Relaxed structures from a DFT study of CH3F adsorbed on bare cubic TaN(100), distorted

They can include metastable forms and reference structures, such as a clean host or a free molecule. Learned potentials proposed many of the starting structures, and made any amorphous part.

A slab (CFH3N48Ta48), relaxed in RPBE with the first 32 atoms held:
101
Lattice="12.5552 0 0 0 12.5552 0 0 0 22.2596" pbc="T T F"
N 0 0 5.059
N 3.139 0 5.059
N 6.277 0 5.059
N 9.416 0 5.059
Ta 1.569 1.569 5.059
Ta 4.708 1.569 5.059
Ta 7.846 1.569 5.059
Ta 10.986 1.569 5.059
N 0 3.139 5.059
N 3.139 3.139 5.059
N 6.277 3.139 5.059
N 9.416 3.139 5.059
Ta 1.569 4.708 5.059
Ta 4.708 4.708 5.059
Ta 7.846 4.708 5.059
Ta 10.986 4.708 5.059
N 0 6.277 5.059
N 3.139 6.277 5.059
N 6.277 6.277 5.059
N 9.416 6.277 5.059
Ta 1.569 7.846 5.059
Ta 4.708 7.846 5.059
Ta 7.846 7.846 5.059
Ta 10.986 7.846 5.059
N 0 9.416 5.059
N 3.139 9.416 5.059
N 6.277 9.416 5.059
N 9.416 9.416 5.059
Ta 1.569 10.986 5.059
Ta 4.708 10.986 5.059
Ta 7.846 10.986 5.059
Ta 10.986 10.986 5.059
N 7.821 1.729 7.15
Ta 2.966 0.004 7.234
Ta 9.272 0.026 7.225
N 4.721 1.382 7.207
N 10.999 1.383 7.212
N 1.61 1.742 7.188
Ta 3.358 3.119 7.238
Ta 9.542 3.093 7.216
N 1.616 4.514 7.188
N 7.885 4.557 7.211
N 4.657 4.895 7.185
N 10.947 4.861 7.229
Ta 2.925 6.271 7.249
Ta 9.282 6.312 7.208
N 4.655 7.657 7.199
N 10.997 7.68 7.224
N 1.604 8.021 7.191
N 7.85 8.03 7.24
Ta 3.334 9.417 7.232
Ta 9.559 9.402 7.211
N 1.624 10.81 7.202
N 7.858 10.826 7.201
N 10.97 11.15 7.227
N 4.71 11.175 7.187
Ta 6.14 3.125 7.283
Ta 12.474 3.135 7.289
Ta 0.132 6.263 7.279
Ta 6.361 6.294 7.287
Ta 6.143 9.411 7.29
Ta 12.478 9.421 7.301
Ta 0.145 12.541 7.273
Ta 6.409 0.044 7.387
Ta 1.453 1.641 9.317
Ta 11.119 1.673 9.33
Ta 1.456 4.638 9.322
Ta 11.112 4.596 9.341
Ta 4.824 4.79 9.313
Ta 7.724 4.845 9.326
Ta 4.816 7.787 9.335
Ta 1.464 7.921 9.33
Ta 11.106 7.963 9.344
Ta 1.457 10.902 9.333
Ta 4.79 10.942 9.309
Ta 11.114 10.888 9.342
Ta 7.782 11.053 9.314
Ta 7.721 7.752 9.355
N 3.098 12.544 9.433
Ta 4.783 1.546 9.527
N 9.446 3.147 9.468
N 3.147 3.172 9.456
N 3.102 6.277 9.491
N 9.402 6.287 9.478
N 3.178 9.402 9.535
N 9.43 9.416 9.498
N 9.46 12.535 9.467
Ta 7.798 1.488 9.563
N 6.329 3.174 9.602
N 12.524 6.282 9.664
N 6.316 9.407 9.719
N 6.232 12.491 9.736
N 12.55 12.547 9.663
N 0.029 3.143 10.002
N 6.248 6.286 10.003
N 0.022 9.412 10.012
F 4.577 1.613 11.452
C 7.943 1.421 11.782
H 8.832 1.976 12.125
H 8.021 0.4 12.193
H 7.057 1.885 12.243
